Relaxed crystal structures

TaOsTe4 (Pmn21), relaxed in r2SCAN+rVV10:
{"group": "Pmn2_1", "cell": {"a": 3.766, "b": 12.399, "c": 13.425}, "sites": [["Os", "2a", 0, 0.0366, 0], ["Os", "2a", 0, 0.2705, 0.4858], ["Ta", "2a", 0, 0.5518, 0.0034], ["Ta", "2a", 0, 0.7836, 0.4864], ["Te", "2a", 0, 0.0724, 0.3944], ["Te", "2a", 0, 0.1692, 0.8427], ["Te", "2a", 0, 0.3401, 0.1015], ["Te", "2a", 0, 0.4, 0.6469], ["Te", "2a", 0, 0.5724, 0.3919], ["Te", "2a", 0, 0.6892, 0.8487], ["Te", "2a", 0, 0.8387, 0.0897], ["Te", "2a", 0, 0.925, 0.6369]]}

TaIrTe4 (Pmn21), relaxed in r2SCAN+rVV10:
{"group": "Pmn2_1", "cell": {"a": 3.805, "b": 12.532, "c": 13.455}, "sites": [["Ir", "2a", 0, 0.035, 0], ["Ir", "2a", 0, 0.2536, 0.4929], ["Ta", "2a", 0, 0.5544, 0.0045], ["Ta", "2a", 0, 0.7698, 0.4913], ["Te", "2a", 0, 0.0644, 0.398], ["Te", "2a", 0, 0.1774, 0.8506], ["Te", "2a", 0, 0.3489, 0.1055], ["Te", "2a", 0, 0.3936, 0.6454], ["Te", "2a", 0, 0.5648, 0.3923], ["Te", "2a", 0, 0.6941, 0.857], ["Te", "2a", 0, 0.846, 0.0943], ["Te", "2a", 0, 0.9133, 0.6357]]}

TaIrTe4 (Pmn21), relaxed in optB86b-vdW:
{"group": "Pmn2_1", "cell": {"a": 3.799, "b": 12.506, "c": 13.3}, "sites": [["Ir", "2a", 0, 0.0361, 0], ["Ir", "2a", 0, 0.2559, 0.4915], ["Ta", "2a", 0, 0.5552, 0.0049], ["Ta", "2a", 0, 0.7708, 0.491], ["Te", "2a", 0, 0.0646, 0.3953], ["Te", "2a", 0, 0.1776, 0.8465], ["Te", "2a", 0, 0.3492, 0.1076], ["Te", "2a", 0, 0.3939, 0.6494], ["Te", "2a", 0, 0.5654, 0.3907], ["Te", "2a", 0, 0.6932, 0.852], ["Te", "2a", 0, 0.845, 0.0955], ["Te", "2a", 0, 0.9141, 0.6395]]}

NbIrTe4 (Pmn21), relaxed in r2SCAN+rVV10:
{"group": "Pmn2_1", "cell": {"a": 3.799, "b": 12.603, "c": 13.332}, "sites": [["Ir", "2a", 0, 0.0347, 0], ["Ir", "2a", 0, 0.2526, 0.4929], ["Nb", "2a", 0, 0.5549, 0.0048], ["Nb", "2a", 0, 0.7699, 0.4915], ["Te", "2a", 0, 0.0643, 0.3971], ["Te", "2a", 0, 0.1757, 0.8494], ["Te", "2a", 0, 0.3501, 0.1072], ["Te", "2a", 0, 0.3911, 0.6469], ["Te", "2a", 0, 0.5655, 0.3916], ["Te", "2a", 0, 0.6945, 0.8563], ["Te", "2a", 0, 0.8465, 0.095], ["Te", "2a", 0, 0.9136, 0.6365]]}

ZrTeI (Pmmn), relaxed in r2SCAN+rVV10:
{"group": "Pmmn", "origin": 2, "cell": {"a": 3.978, "b": 5.673, "c": 8.407}, "sites": [["Zr", "2b", 0.25, 0.75, 0.1003], ["Te", "2a", 0.25, 0.25, 0.1519], ["I", "2a", 0.25, 0.25, 0.6385]]}

ZrTeI (Pmn21), relaxed in r2SCAN+rVV10:
{"group": "Pmn2_1", "cell": {"a": 3.906, "b": 13.64, "c": 14.409}, "sites": [["Zr", "2a", 0, 0.7507, -0.0016], ["Zr", "2a", 0, 0.3073, 0], ["Zr", "2a", 0, 0.9378, 0.5011], ["Zr", "2a", 0, 0.4502, 0.5018], ["I", "2a", 0, 0.1347, 0.6127], ["I", "2a", 0, 0.2972, 0.3555], ["I", "2a", 0, 0.6135, 0.1463], ["I", "2a", 0, 0.9484, 0.8855], ["Te", "2a", 0, 0.1278, 0.1281], ["Te", "2a", 0, 0.462, 0.8739], ["Te", "2a", 0, 0.6241, 0.6279], ["Te", "2a", 0, 0.789, 0.3726]]}

Zr2Te2BrCl (Pmn21), relaxed in r2SCAN+rVV10:
{"group": "Pmn2_1", "cell": {"a": 3.82, "b": 11.347, "c": 15.194}, "sites": [["Zr", "2a", 0, 0.9967, 0.055], ["Zr", "2a", 0, 0.5015, 0.0622], ["Zr", "2a", 0, 0.7562, 0.4466], ["Zr", "2a", 0, 0.2447, 0.4497], ["Te", "2a", 0, 0.249, 0.0909], ["Te", "2a", 0, 0.749, 0.0944], ["Te", "2a", 0, 0.0003, 0.4098], ["Te", "2a", 0, 0.5007, 0.4186], ["Br", "2a", 0, 0.0014, 0.6849], ["Br", "2a", 0, 0.7434, 0.821], ["Cl", "2a", 0, 0.5003, 0.6774], ["Cl", "2a", 0, 0.2549, 0.8308]]}

Zr2Te2IBr (Pmn21), relaxed in r2SCAN+rVV10:
{"group": "Pmn2_1", "cell": {"a": 3.899, "b": 11.418, "c": 16.632}, "sites": [["Zr", "2a", 0, 1.0056, 0.048], ["Zr", "2a", 0, 0.4924, 0.0587], ["Zr", "2a", 0, 0.7569, 0.4561], ["Zr", "2a", 0, 0.2401, 0.4449], ["Te", "2a", 0, 0.2491, 0.0876], ["Te", "2a", 0, 0.7495, 0.0731], ["Te", "2a", 0, -0.0021, 0.4164], ["Te", "2a", 0, 0.5008, 0.4304], ["I", "2a", 0, 0.0134, 0.6807], ["I", "2a", 0, 0.7387, 0.8151], ["Br", "2a", 0, 0.4878, 0.6734], ["Br", "2a", 0, 0.2592, 0.839]]}

GaGeTe (R-3m), relaxed in r2SCAN+rVV10:
{"group": "R-3m", "cell": {"a": 4.054, "c": 35.07}, "sites": [["Ga", "6c", 0, 0, 0.4139], ["Ge", "6c", 0, 0, 0.3447], ["Te", "6c", 0, 0, 0.1164]]}

Ga5Ge3Te4 (Pmn21), relaxed in r2SCAN+rVV10:
{"group": "Pmn2_1", "cell": {"a": 4.079, "b": 7.079, "c": 22.792}, "sites": [["Ga", "2a", 0, 0.2522, 0.1222], ["Ga", "2a", 0, 0.2487, 0.6216], ["Ga", "2a", 0, 0.9169, 0.8781], ["Ga", "2a", 0, 0.5873, 0.378], ["Ga", "2a", 0, 0.2471, 0.5136], ["Ge", "2a", 0, 0.2479, 0.0147], ["Ge", "2a", 0, 0.916, 0.9853], ["Ge", "2a", 0, 0.5803, 0.4849], ["Te", "2a", 0, 0.5844, 0.1766], ["Te", "2a", 0, 0.9145, 0.6763], ["Te", "2a", 0, 0.5822, 0.8242], ["Te", "2a", 0, 0.9186, 0.3224]]}

GaAl4Ge3Te4 (Pmn21), relaxed in r2SCAN+rVV10:
{"group": "Pmn2_1", "cell": {"a": 4.101, "b": 7.119, "c": 22.939}, "sites": [["Al", "2a", 0, 0.2554, 0.1225], ["Al", "2a", 0, 0.2426, 0.6204], ["Al", "2a", 0, 0.9094, 0.8814], ["Al", "2a", 0, 0.5918, 0.3788], ["Ga", "2a", 0, 0.2489, 0.511], ["Ge", "2a", 0, 0.2494, 0.0153], ["Ge", "2a", 0, 0.9173, 0.9891], ["Ge", "2a", 0, 0.5816, 0.4854], ["Te", "2a", 0, 0.5902, 0.1744], ["Te", "2a", 0, 0.9115, 0.6757], ["Te", "2a", 0, 0.5782, 0.8264], ["Te", "2a", 0, 0.9261, 0.3264]]}

Ga3Al2Ge3Te4 (Pmn21), relaxed in r2SCAN+rVV10:
{"group": "Pmn2_1", "cell": {"a": 4.088, "b": 7.104, "c": 22.884}, "sites": [["Ga", "2a", 0, 0.252, 0.1218], ["Ga", "2a", 0, 0.2473, 0.621], ["Al", "2a", 0, 0.9151, 0.8792], ["Al", "2a", 0, 0.5885, 0.3782], ["Ga", "2a", 0, 0.2484, 0.513], ["Ge", "2a", 0, 0.2477, 0.0149], ["Ge", "2a", 0, 0.9163, 0.9869], ["Ge", "2a", 0, 0.5811, 0.4855], ["Te", "2a", 0, 0.5849, 0.1752], ["Te", "2a", 0, 0.9141, 0.6755], ["Te", "2a", 0, 0.5815, 0.8251], ["Te", "2a", 0, 0.9206, 0.3238]]}

Ga2Al3Ge3Te4 (Pmn21), relaxed in r2SCAN+rVV10:
{"group": "Pmn2_1", "cell": {"a": 4.088, "b": 7.095, "c": 23.019}, "sites": [["Al", "2a", 0, 0.2532, 0.122], ["Ga", "2a", 0, 0.2507, 0.6177], ["Al", "2a", 0, 0.9165, 0.8772], ["Al", "2a", 0, 0.5877, 0.3762], ["Ga", "2a", 0, 0.2481, 0.5107], ["Ge", "2a", 0, 0.2496, 0.0144], ["Ge", "2a", 0, 0.9183, 0.9842], ["Ge", "2a", 0, 0.5822, 0.4829], ["Te", "2a", 0, 0.5861, 0.1739], ["Te", "2a", 0, 0.9166, 0.6735], ["Te", "2a", 0, 0.5824, 0.8235], ["Te", "2a", 0, 0.9197, 0.3221]]}

Ga2Al3Ge3Te4 (Pmn21), relaxed in optB86b-vdW:
{"group": "Pmn2_1", "cell": {"a": 4.107, "b": 7.149, "c": 22.953}, "sites": [["Al", "2a", 0, 0.2541, 0.1235], ["Ga", "2a", 0, 0.2511, 0.6186], ["Al", "2a", 0, 0.9181, 0.8756], ["Al", "2a", 0, 0.5873, 0.3748], ["Ga", "2a", 0, 0.248, 0.51], ["Ge", "2a", 0, 0.2504, 0.0148], ["Ge", "2a", 0, 0.9207, 0.9837], ["Ge", "2a", 0, 0.5813, 0.4826], ["Te", "2a", 0, 0.5856, 0.1767], ["Te", "2a", 0, 0.9162, 0.6759], ["Te", "2a", 0, 0.5837, 0.8211], ["Te", "2a", 0, 0.9183, 0.3193]]}

Ga2Al3Ge3Te4 (P-3m1), relaxed in r2SCAN+rVV10:
{"group": "P-3m1", "cell": {"a": 4.048, "c": 47.334}, "sites": [["Ga", "2d", "1/3", "2/3", 0.9882], ["Ga", "2d", "1/3", "2/3", 0.9363], ["Te", "2c", 0, 0, 0.0906], ["Te", "2d", "1/3", "2/3", 0.1627], ["Te", "2d", "1/3", "2/3", 0.3371], ["Al", "2d", "1/3", "2/3", 0.8107], ["Ge", "2d", "1/3", "2/3", 0.7588], ["Ge", "2c", 0, 0, 0.2585], ["Al", "2c", 0, 0, 0.3103], ["Te", "2c", 0, 0, 0.4128], ["Al", "2d", "1/3", "2/3", 0.5605], ["Ge", "2d", "1/3", "2/3", 0.5087]]}

Ga2Al3Ge3Te4 (R-3m), relaxed in r2SCAN+rVV10:
{"group": "R-3m", "cell": {"a": 8.202, "c": 34.317}, "sites": [["Ga", "6c", 0, 0, 0.3413], ["Ga", "6c", 0, 0, 0.4126], ["Ge", "18h", 0.8339, 0.1661, 0.0096], ["Al", "18h", 0.8333, 0.1667, 0.0817], ["Te", "6c", 0, 0, 0.1176], ["Te", "18h", 0.4998, 0.5002, 0.1169]]}
